Relaxed structures from a DFT study of C at the Σ3 (112)[1-10] symmetric tilt grain boundary in fcc Cu

They can include metastable forms and reference structures, such as a clean host or a free molecule. Learned potentials proposed many of the starting structures, and made any amorphous part.

A periodic cell (CCu232), relaxed in r2SCAN with the first 20 atoms held:
233
Lattice="5.0567 6.1932 0 -5.0567 6.1932 0 0 0 42.5377" pbc="T T T"
Cu 0 0.061 0.922
Cu -1.264 4.151 0.874
Cu 1.264 4.15 0.874
Cu -2.528 6.254 0.922
Cu 0 6.254 0.922
Cu 2.528 6.254 0.922
Cu -1.264 10.344 0.874
Cu 1.264 10.344 0.874
Cu -2.529 3.63 40.982
Cu 0 3.63 40.982
Cu 2.529 3.63 40.982
Cu 0 9.823 40.982
Cu -3.793 5.758 41.424
Cu -1.264 5.758 41.424
Cu 1.264 5.758 41.424
Cu 3.793 5.758 41.424
Cu -1.264 1.926 42.401
Cu 1.264 1.926 42.401
Cu -1.264 8.119 42.401
Cu 1.264 8.119 42.401
Cu 0.002 2.332 2.02
Cu -2.528 8.525 2.02
Cu 0.001 8.526 2.021
Cu 2.53 8.526 2.02
Cu -3.791 6.59 2.956
Cu -1.263 6.59 2.957
Cu 1.265 6.59 2.956
Cu 3.794 6.59 2.956
Cu -2.526 4.506 3.223
Cu 0.002 4.505 3.222
Cu 2.531 4.505 3.222
Cu 0.003 10.699 3.223
Cu -1.262 2.552 4.2
Cu 1.266 2.552 4.201
Cu -1.262 8.745 4.2
Cu 1.266 8.746 4.201
Cu 0.001 0.511 5.025
Cu -2.528 6.704 5.025
Cu 0.001 6.704 5.025
Cu 2.53 6.704 5.025
Cu -1.264 4.64 5.536
Cu 1.264 4.64 5.536
Cu -1.264 10.833 5.536
Cu 1.264 10.833 5.54
Cu 0 2.611 6.384
Cu -2.529 8.804 6.384
Cu -0.001 8.804 6.383
Cu 2.53 8.804 6.383
Cu -3.794 6.736 7.146
Cu -1.266 6.736 7.145
Cu 1.263 6.736 7.145
Cu 3.792 6.737 7.145
Cu -2.53 4.677 7.783
Cu -0.002 4.678 7.781
Cu 2.525 4.678 7.781
Cu -0.004 10.87 7.783
Cu -1.267 2.628 8.566
Cu 1.261 2.628 8.567
Cu -1.267 8.821 8.566
Cu 1.261 8.82 8.561
Cu -0.005 0.562 9.303
Cu -2.531 6.755 9.303
Cu -0.004 6.756 9.302
Cu 2.524 6.756 9.302
Cu -3.798 4.697 9.988
Cu -1.267 4.697 9.993
Cu 1.259 4.698 9.993
Cu 3.784 4.697 9.993
Cu -0.007 2.639 10.75
Cu -0.003 8.833 10.745
Cu 2.52 8.833 10.745
Cu -2.533 8.833 10.75
Cu -3.799 6.772 11.475
Cu -1.268 6.771 11.477
Cu 1.258 6.771 11.478
Cu 3.783 6.77 11.477
Cu -2.537 4.712 12.181
Cu -0.006 4.708 12.191
Cu 2.519 4.709 12.191
Cu -0.006 10.905 12.181
Cu -1.281 2.652 12.93
Cu 1.257 2.653 12.937
Cu -1.263 8.845 12.931
Cu 1.256 8.846 12.942
Cu -0.012 0.595 13.65
Cu -2.534 6.788 13.651
Cu -0.006 6.782 13.662
Cu 2.517 6.783 13.662
Cu -3.803 4.722 14.369
Cu -1.281 4.726 14.366
Cu 1.255 4.728 14.386
Cu 3.79 4.727 14.366
Cu -0.029 2.673 15.111
Cu -2.519 8.866 15.111
Cu -0.007 8.855 15.141
Cu 2.515 8.855 15.141
Cu -3.804 6.788 15.807
Cu -1.27 6.801 15.835
Cu 1.253 6.808 15.848
Cu 3.776 6.801 15.834
Cu -2.54 4.714 16.553
Cu -0.026 4.751 16.553
Cu 2.531 4.751 16.554
Cu -0.013 10.906 16.553
Cu 1.253 2.731 17.23
Cu -1.3 2.661 17.37
Cu 1.253 8.84 17.384
Cu -1.251 8.854 17.371
Cu -0.051 0.564 17.997
Cu -2.501 6.758 17.997
Cu -0.002 6.787 18.035
Cu 2.507 6.787 18.035
Cu -3.805 4.665 18.742
Cu -1.279 4.701 18.744
Cu 1.252 4.715 18.75
Cu 3.782 4.7 18.744
C 1.252 1.731 18.841
Cu -0.001 8.877 19.726
Cu 2.504 8.877 19.725
Cu -0.067 2.726 19.835
Cu -2.488 8.919 19.837
Cu -3.806 6.636 20.247
Cu -1.25 6.73 20.186
Cu 1.251 6.742 20.181
Cu 3.751 6.729 20.185
Cu -1.299 4.404 21.161
Cu 1.25 4.41 21.183
Cu -1.259 10.597 21.162
Cu 1.249 10.561 21.181
Cu -1.287 2.163 22.155
Cu 1.25 2.151 22.215
Cu -0.018 6.251 22.243
Cu 2.517 6.252 22.243
Cu 1.249 8.342 22.168
Cu -1.272 8.355 22.158
Cu -0.025 0.05 22.264
Cu -2.533 6.242 22.264
Cu -2.547 3.963 23.341
Cu -0.023 3.97 23.323
Cu 2.52 3.971 23.325
Cu -0.012 10.157 23.342
Cu -3.808 5.904 24.288
Cu -1.276 5.896 24.284
Cu 1.248 5.897 24.27
Cu 3.773 5.897 24.284
Cu -0.02 1.795 24.526
Cu -2.541 7.987 24.528
Cu -0.015 7.984 24.534
Cu 2.51 7.984 24.533
Cu -1.279 3.745 25.515
Cu 1.248 3.746 25.51
Cu -1.283 9.938 25.516
Cu 1.248 9.94 25.521
Cu -2.542 5.79 26.348
Cu -0.012 5.789 26.345
Cu 2.509 5.789 26.345
Cu -0.017 11.983 26.348
Cu -1.279 1.662 26.85
Cu 1.249 1.664 26.851
Cu -1.279 7.856 26.851
Cu 1.249 7.856 26.854
Cu -2.542 3.694 27.701
Cu -0.014 3.693 27.7
Cu 2.512 3.693 27.7
Cu -0.016 9.887 27.701
Cu -3.806 5.766 28.465
Cu -1.276 5.766 28.465
Cu 1.251 5.765 28.467
Cu 3.778 5.766 28.464
Cu -0.012 1.633 29.1
Cu -2.54 7.827 29.1
Cu -0.011 7.827 29.099
Cu 2.517 7.827 29.099
Cu -1.276 3.687 29.884
Cu 1.253 3.687 29.883
Cu -1.276 9.881 29.883
Cu 1.253 9.88 29.883
Cu -2.539 5.756 30.622
Cu -0.01 5.756 30.623
Cu 2.518 5.755 30.623
Cu -0.011 11.949 30.621
Cu -1.274 1.624 31.31
Cu 1.255 1.623 31.31
Cu -1.273 7.817 31.31
Cu 1.255 7.817 31.31
Cu -2.538 3.684 32.068
Cu -0.009 3.684 32.067
Cu 2.519 3.684 32.067
Cu -0.009 9.877 32.068
Cu -3.8 5.748 32.796
Cu -1.272 5.748 32.797
Cu 1.256 5.748 32.797
Cu 3.785 5.748 32.796
Cu -0.007 1.619 33.502
Cu -2.535 7.812 33.502
Cu -0.007 7.812 33.503
Cu 2.521 7.811 33.503
Cu -1.27 3.68 34.258
Cu 1.258 3.679 34.258
Cu -1.27 9.872 34.258
Cu 1.258 9.872 34.259
Cu -2.534 5.742 34.974
Cu -0.005 5.742 34.975
Cu 2.523 5.741 34.975
Cu -0.005 11.935 34.974
Cu -1.268 1.614 35.684
Cu 1.26 1.614 35.685
Cu -1.269 7.808 35.685
Cu 1.26 7.808 35.686
Cu -2.532 3.676 36.46
Cu -0.004 3.676 36.46
Cu 2.525 3.675 36.46
Cu -0.004 9.869 36.46
Cu -3.795 5.733 37.15
Cu -1.267 5.734 37.15
Cu 1.261 5.733 37.149
Cu 3.79 5.733 37.149
Cu -0.002 1.611 37.857
Cu -2.53 7.804 37.857
Cu -0.002 7.804 37.857
Cu 2.527 7.804 37.856
Cu -1.266 3.67 38.684
Cu 1.263 3.67 38.684
Cu -1.265 9.863 38.683
Cu 1.263 9.863 38.683
Cu -2.529 5.721 39.309
Cu -0.001 5.721 39.308
Cu 2.528 5.721 39.308
Cu -0.001 11.915 39.309
Cu -1.264 1.607 40.015
Cu 1.264 1.607 40.015
Cu -1.264 7.8 40.015
Cu 1.265 7.8 40.014

A periodic cell (CCu232), relaxed in r2SCAN with the first 20 atoms held:
233
Lattice="5.0567 6.1932 0 -5.0567 6.1932 0 0 0 42.5377" pbc="T T T"
Cu 0 0.061 0.922
Cu -1.264 4.151 0.874
Cu 1.264 4.15 0.874
Cu -2.528 6.254 0.922
Cu 0 6.254 0.922
Cu 2.528 6.254 0.922
Cu -1.264 10.344 0.874
Cu 1.264 10.344 0.874
Cu -2.529 3.63 40.982
Cu 0 3.63 40.982
Cu 2.529 3.63 40.982
Cu 0 9.823 40.982
Cu -3.793 5.758 41.424
Cu -1.264 5.758 41.424
Cu 1.264 5.758 41.424
Cu 3.793 5.758 41.424
Cu -1.264 1.926 42.401
Cu 1.264 1.926 42.401
Cu -1.264 8.119 42.401
Cu 1.264 8.119 42.401
Cu 0.001 2.332 2.02
Cu -2.527 8.525 2.02
Cu 0.001 8.525 2.02
Cu 2.53 8.525 2.02
Cu -3.791 6.59 2.957
Cu -1.263 6.59 2.956
Cu 1.266 6.59 2.955
Cu 3.794 6.59 2.956
Cu -2.525 4.505 3.22
Cu 0.003 4.505 3.221
Cu 2.531 4.505 3.221
Cu 0.003 10.699 3.22
Cu -1.261 2.551 4.199
Cu 1.267 2.552 4.2
Cu -1.262 8.745 4.199
Cu 1.267 8.745 4.199
Cu 0.001 0.51 5.024
Cu -2.527 6.703 5.024
Cu 0.002 6.703 5.023
Cu 2.53 6.703 5.023
Cu -1.263 4.639 5.536
Cu 1.265 4.639 5.535
Cu -1.263 10.832 5.536
Cu 1.265 10.832 5.534
Cu 0.001 2.609 6.382
Cu -2.528 8.803 6.382
Cu 0.001 8.803 6.382
Cu 2.529 8.803 6.381
Cu -3.793 6.734 7.144
Cu -1.264 6.735 7.144
Cu 1.264 6.734 7.144
Cu 3.792 6.734 7.144
Cu -2.531 4.675 7.779
Cu -0.002 4.675 7.779
Cu 2.526 4.675 7.779
Cu -0.001 10.869 7.779
Cu -1.266 2.625 8.563
Cu 1.262 2.625 8.564
Cu -1.266 8.818 8.563
Cu 1.262 8.818 8.563
Cu -0.003 0.56 9.3
Cu -2.531 6.753 9.3
Cu -0.003 6.753 9.3
Cu 2.525 6.753 9.3
Cu -3.797 4.694 9.988
Cu -1.269 4.694 9.987
Cu 1.26 4.694 9.988
Cu 3.788 4.694 9.987
Cu -0.004 2.637 10.747
Cu -2.533 8.83 10.747
Cu -0.005 8.83 10.745
Cu 2.524 8.83 10.745
Cu -3.798 6.769 11.474
Cu -1.269 6.769 11.473
Cu 1.259 6.769 11.475
Cu 3.787 6.77 11.473
Cu -2.534 4.707 12.178
Cu -0.006 4.708 12.179
Cu 2.522 4.708 12.179
Cu -0.008 10.901 12.178
Cu -1.272 2.65 12.936
Cu 1.258 2.649 12.937
Cu -1.27 8.843 12.935
Cu 1.257 8.842 12.932
Cu -0.009 0.589 13.65
Cu -2.535 6.782 13.65
Cu -0.007 6.783 13.654
Cu 2.52 6.783 13.653
Cu -3.801 4.719 14.357
Cu -1.274 4.721 14.362
Cu 1.256 4.72 14.362
Cu 3.785 4.721 14.362
Cu -0.012 2.66 15.133
Cu -2.535 8.854 15.133
Cu -0.006 8.853 15.134
Cu 2.516 8.853 15.134
Cu -3.803 6.798 15.821
Cu -1.273 6.8 15.83
Cu 1.254 6.796 15.833
Cu 3.782 6.8 15.829
Cu -2.543 4.73 16.531
Cu -0.015 4.731 16.531
Cu 2.523 4.731 16.531
Cu -0.006 10.923 16.531
Cu 1.253 2.674 17.342
Cu -1.28 2.677 17.353
Cu -1.271 8.87 17.353
Cu 1.253 8.863 17.358
Cu -0.014 0.623 17.983
Cu -2.539 6.816 17.984
Cu -0.013 6.822 17.999
Cu 2.518 6.822 17.999
Cu -3.805 4.718 18.697
Cu -1.281 4.744 18.692
Cu 3.785 4.744 18.693
Cu 1.252 4.755 18.668
Cu -0.018 2.724 19.616
Cu -2.536 8.917 19.615
Cu -0.019 8.909 19.656
Cu 2.522 8.91 19.656
Cu -3.807 6.721 20.079
Cu -1.277 6.761 20.125
Cu 1.251 6.807 20.127
Cu 3.778 6.761 20.124
Cu 1.252 4.505 21.034
Cu -1.282 4.429 21.097
Cu -1.272 10.621 21.098
Cu 1.251 10.576 21.111
Cu 1.252 2.299 21.783
Cu -1.315 2.191 22.022
Cu -1.239 8.383 22.026
Cu 1.252 8.347 22.117
Cu -0.025 0.077 22.198
Cu -2.532 6.271 22.198
Cu -0.016 6.257 22.202
Cu 2.518 6.258 22.202
Cu -2.531 3.936 23.28
Cu -0.009 3.947 23.259
Cu 2.512 3.947 23.259
C -3.807 7.345 23.275
Cu -0.025 10.128 23.282
Cu 1.25 5.875 24.236
Cu -3.807 5.755 24.325
Cu -1.257 5.853 24.254
Cu 3.756 5.853 24.254
Cu -0.01 7.966 24.5
Cu 2.509 7.967 24.498
Cu -0.047 1.777 24.591
Cu -2.51 7.971 24.591
Cu -1.286 3.732 25.495
Cu 1.25 3.753 25.505
Cu -1.272 9.926 25.495
Cu 1.249 9.886 25.526
Cu -0.011 5.788 26.324
Cu 2.511 5.788 26.324
Cu -2.529 5.769 26.362
Cu -0.027 11.963 26.362
Cu -1.288 1.66 26.854
Cu 1.252 1.655 26.886
Cu 1.251 7.837 26.869
Cu -1.266 7.853 26.855
Cu -2.543 3.685 27.708
Cu -0.016 3.691 27.689
Cu 2.519 3.692 27.689
Cu -0.01 9.879 27.709
Cu -3.804 5.764 28.473
Cu -1.268 5.762 28.463
Cu 1.252 5.757 28.453
Cu 3.773 5.762 28.463
Cu -0.015 1.63 29.103
Cu -2.533 7.823 29.103
Cu -0.008 7.821 29.108
Cu 2.516 7.821 29.108
Cu -1.272 3.685 29.882
Cu 1.254 3.681 29.877
Cu -1.276 9.879 29.882
Cu 1.254 9.878 29.89
Cu -2.535 5.751 30.623
Cu -0.005 5.751 30.621
Cu 2.515 5.751 30.621
Cu -0.012 11.944 30.623
Cu -1.273 1.621 31.312
Cu 1.256 1.619 31.309
Cu -1.272 7.815 31.312
Cu 1.256 7.814 31.315
Cu -2.535 3.68 32.07
Cu -0.007 3.68 32.068
Cu 2.519 3.68 32.068
Cu -0.009 9.874 32.07
Cu -3.799 5.743 32.796
Cu -1.27 5.745 32.796
Cu 1.257 5.745 32.798
Cu 3.784 5.746 32.797
Cu -0.005 1.615 33.502
Cu -2.535 7.808 33.503
Cu -0.006 7.808 33.505
Cu 2.523 7.808 33.505
Cu -1.269 3.677 34.259
Cu 1.259 3.677 34.258
Cu -1.27 9.871 34.259
Cu 1.259 9.869 34.259
Cu -2.533 5.739 34.975
Cu -0.004 5.738 34.976
Cu 2.524 5.738 34.976
Cu -0.004 11.932 34.974
Cu -1.268 1.612 35.685
Cu 1.261 1.612 35.686
Cu -1.268 7.805 35.686
Cu 1.261 7.804 35.687
Cu -2.532 3.673 36.461
Cu -0.003 3.673 36.46
Cu 2.525 3.673 36.461
Cu -0.003 9.867 36.461
Cu -3.795 5.732 37.149
Cu -1.266 5.732 37.15
Cu 3.79 5.731 37.15
Cu 1.262 5.731 37.151
Cu -0.002 1.609 37.857
Cu -2.529 7.802 37.857
Cu -0.001 7.802 37.858
Cu 2.527 7.801 37.858
Cu -1.265 3.668 38.683
Cu 1.264 3.668 38.684
Cu -1.265 9.861 38.683
Cu 1.264 9.862 38.684
Cu -2.528 5.72 39.309
Cu 0 5.72 39.309
Cu 2.528 5.719 39.309
Cu 0 11.913 39.309
Cu -1.264 1.606 40.015
Cu 1.265 1.605 40.015
Cu -1.263 7.799 40.015
Cu 1.265 7.799 40.015

A periodic cell (CCu232), relaxed in r2SCAN with the first 20 atoms held:
233
Lattice="5.0567 6.1932 0 -5.0567 6.1932 0 0 0 42.5377" pbc="T T T"
Cu 0 0.061 0.922
Cu -1.264 4.151 0.874
Cu 1.264 4.15 0.874
Cu -2.528 6.254 0.922
Cu 0 6.254 0.922
Cu 2.528 6.254 0.922
Cu -1.264 10.344 0.874
Cu 1.264 10.344 0.874
Cu -2.529 3.63 40.982
Cu 0 3.63 40.982
Cu 2.529 3.63 40.982
Cu 0 9.823 40.982
Cu -3.793 5.758 41.424
Cu -1.264 5.758 41.424
Cu 1.264 5.758 41.424
Cu 3.793 5.758 41.424
Cu -1.264 1.926 42.401
Cu 1.264 1.926 42.401
Cu -1.264 8.119 42.401
Cu 1.264 8.119 42.401
Cu 0.001 2.327 2.022
Cu -2.527 8.52 2.022
Cu 0.001 8.52 2.021
Cu 2.53 8.52 2.021
Cu -3.791 6.577 2.953
Cu -1.263 6.577 2.954
Cu 1.266 6.577 2.952
Cu 3.794 6.577 2.953
Cu -2.526 4.492 3.233
Cu 0.003 4.492 3.233
Cu 2.531 4.492 3.233
Cu 0.003 10.685 3.233
Cu -1.262 2.528 4.203
Cu 1.266 2.528 4.203
Cu -1.262 8.721 4.204
Cu 1.266 8.721 4.203
Cu 0.001 0.476 5.023
Cu -2.527 6.67 5.023
Cu 0.001 6.67 5.022
Cu 2.529 6.669 5.022
Cu -1.264 4.605 5.547
Cu 1.265 4.605 5.547
Cu -1.264 10.799 5.548
Cu 1.265 10.799 5.547
Cu 0 2.569 6.386
Cu -2.528 8.762 6.386
Cu 0 8.762 6.386
Cu 2.528 8.762 6.386
Cu -3.794 6.69 7.147
Cu -1.265 6.69 7.146
Cu 1.263 6.691 7.146
Cu 3.791 6.69 7.146
Cu -2.531 4.629 7.788
Cu -0.003 4.629 7.788
Cu 2.525 4.629 7.789
Cu -0.003 10.822 7.789
Cu -1.267 2.575 8.568
Cu 1.261 2.575 8.568
Cu -1.267 8.768 8.568
Cu 1.261 8.768 8.569
Cu -0.004 0.506 9.305
Cu -2.532 6.699 9.305
Cu -0.004 6.699 9.305
Cu 2.524 6.7 9.305
Cu -1.269 4.638 9.995
Cu 1.259 4.639 9.996
Cu 3.787 4.639 9.995
Cu 1.259 10.832 9.997
Cu -0.005 2.578 10.752
Cu -2.534 8.771 10.751
Cu -0.005 8.771 10.752
Cu 2.524 8.772 10.753
Cu -3.799 6.707 11.479
Cu -1.27 6.707 11.48
Cu 1.258 6.707 11.48
Cu 3.786 6.707 11.48
Cu -2.535 4.644 12.186
Cu -0.007 4.643 12.185
Cu 2.521 4.643 12.185
Cu -0.008 10.837 12.186
Cu -1.272 2.582 12.942
Cu 1.257 2.582 12.942
Cu -1.272 8.775 12.942
Cu 1.256 8.776 12.942
Cu -0.009 0.52 13.658
Cu -2.537 6.713 13.658
Cu -0.008 6.713 13.659
Cu 2.519 6.713 13.659
Cu -1.274 4.648 14.369
Cu 1.254 4.649 14.368
Cu 3.783 4.648 14.369
Cu 1.254 10.841 14.366
Cu -0.01 2.586 15.143
Cu -2.538 8.78 15.143
Cu -0.01 8.778 15.142
Cu 2.518 8.778 15.142
Cu -3.804 6.722 15.831
Cu -1.275 6.721 15.834
Cu 1.253 6.723 15.836
Cu 3.781 6.721 15.833
Cu -2.543 4.649 16.538
Cu -0.012 4.653 16.539
Cu 2.517 4.653 16.539
Cu -0.009 10.842 16.539
Cu -1.275 2.592 17.364
Cu 1.252 2.591 17.363
Cu -1.278 8.786 17.365
Cu 1.252 8.783 17.366
Cu -0.012 0.536 17.99
Cu -2.542 6.729 17.99
Cu -0.014 6.739 17.999
Cu 2.517 6.739 17.998
Cu -1.278 4.657 18.694
Cu 1.251 4.664 18.688
Cu 3.78 4.656 18.695
Cu 1.251 10.84 18.705
Cu -0.012 2.631 19.656
Cu -2.545 8.825 19.657
Cu -0.015 8.826 19.664
Cu 2.516 8.826 19.663
Cu -3.806 6.668 20.108
Cu -1.284 6.698 20.112
Cu 1.25 6.712 20.122
Cu 3.785 6.696 20.111
Cu -1.294 4.341 21.075
Cu 1.251 4.372 21.057
Cu -1.261 10.532 21.077
Cu 1.251 10.502 21.102
Cu 1.252 2.107 21.954
Cu -1.313 2.105 22.053
Cu -1.242 8.296 22.059
Cu 1.25 8.279 22.146
Cu -2.544 6.178 22.165
Cu -0.024 6.194 22.157
Cu 2.525 6.195 22.157
Cu 5.043 6.179 22.166
Cu -0.095 3.944 23.232
Cu 2.595 3.945 23.233
Cu -2.561 3.923 23.28
Cu 0.006 10.116 23.281
C 1.25 2.719 23.807
Cu -3.807 5.856 24.224
Cu -1.27 5.859 24.212
Cu 1.251 5.884 24.197
Cu 3.77 5.859 24.213
Cu 0.003 7.961 24.545
Cu 2.499 7.961 24.543
Cu -0.09 1.699 24.687
Cu -2.464 7.894 24.687
Cu -1.308 3.759 25.516
Cu 1.251 3.772 25.514
Cu 1.252 9.949 25.504
Cu -1.246 9.952 25.518
Cu -2.535 5.826 26.318
Cu -0.01 5.833 26.303
Cu 2.513 5.834 26.303
Cu -0.02 12.019 26.319
Cu -1.297 1.695 26.915
Cu 1.253 1.688 26.944
Cu -1.255 7.887 26.915
Cu 1.252 7.896 26.877
Cu -2.543 3.743 27.704
Cu -0.014 3.748 27.7
Cu 2.52 3.747 27.7
Cu -0.008 9.936 27.705
Cu 1.254 5.816 28.442
Cu -3.803 5.81 28.461
Cu -1.274 5.808 28.458
Cu 3.781 5.809 28.458
Cu -0.014 1.679 29.128
Cu -2.532 7.872 29.129
Cu -0.003 7.868 29.124
Cu 2.513 7.869 29.123
Cu -1.275 3.729 29.889
Cu 1.256 3.733 29.885
Cu -1.271 9.923 29.89
Cu 1.256 9.924 29.889
Cu -2.536 5.794 30.625
Cu -0.006 5.792 30.616
Cu 2.518 5.792 30.615
Cu -0.009 11.988 30.625
Cu -1.274 1.659 31.322
Cu 1.257 1.662 31.321
Cu -1.269 7.853 31.323
Cu 1.257 7.854 31.328
Cu -2.536 3.719 32.075
Cu -0.008 3.718 32.072
Cu 2.522 3.719 32.072
Cu -0.006 9.913 32.076
Cu -3.799 5.779 32.801
Cu -1.267 5.779 32.797
Cu 1.258 5.779 32.798
Cu 3.783 5.779 32.797
Cu -0.005 1.647 33.508
Cu -2.533 7.841 33.508
Cu -0.006 7.841 33.512
Cu 2.524 7.841 33.512
Cu -1.269 3.706 34.263
Cu 1.26 3.706 34.261
Cu -1.269 9.899 34.263
Cu 1.26 9.899 34.266
Cu -2.53 5.765 34.976
Cu -0.003 5.766 34.978
Cu 2.524 5.766 34.978
Cu -0.005 11.959 34.976
Cu -1.266 1.635 35.69
Cu 1.261 1.636 35.689
Cu -1.268 7.828 35.69
Cu 1.261 7.828 35.69
Cu -2.531 3.693 36.465
Cu -0.003 3.694 36.463
Cu 2.526 3.694 36.464
Cu -0.003 9.886 36.465
Cu -3.794 5.749 37.148
Cu -1.266 5.749 37.151
Cu 1.262 5.748 37.152
Cu 3.791 5.749 37.152
Cu 0 1.624 37.86
Cu -2.53 7.817 37.86
Cu -0.001 7.816 37.859
Cu 2.527 7.816 37.859
Cu -1.265 3.678 38.686
Cu 1.264 3.679 38.686
Cu -1.265 9.872 38.687
Cu 1.264 9.872 38.686
Cu -2.529 5.729 39.308
Cu 0 5.729 39.309
Cu 2.529 5.728 39.309
Cu 0.001 11.922 39.308
Cu -1.264 1.61 40.015
Cu 1.265 1.61 40.016
Cu -1.263 7.803 40.015
Cu 1.265 7.803 40.015
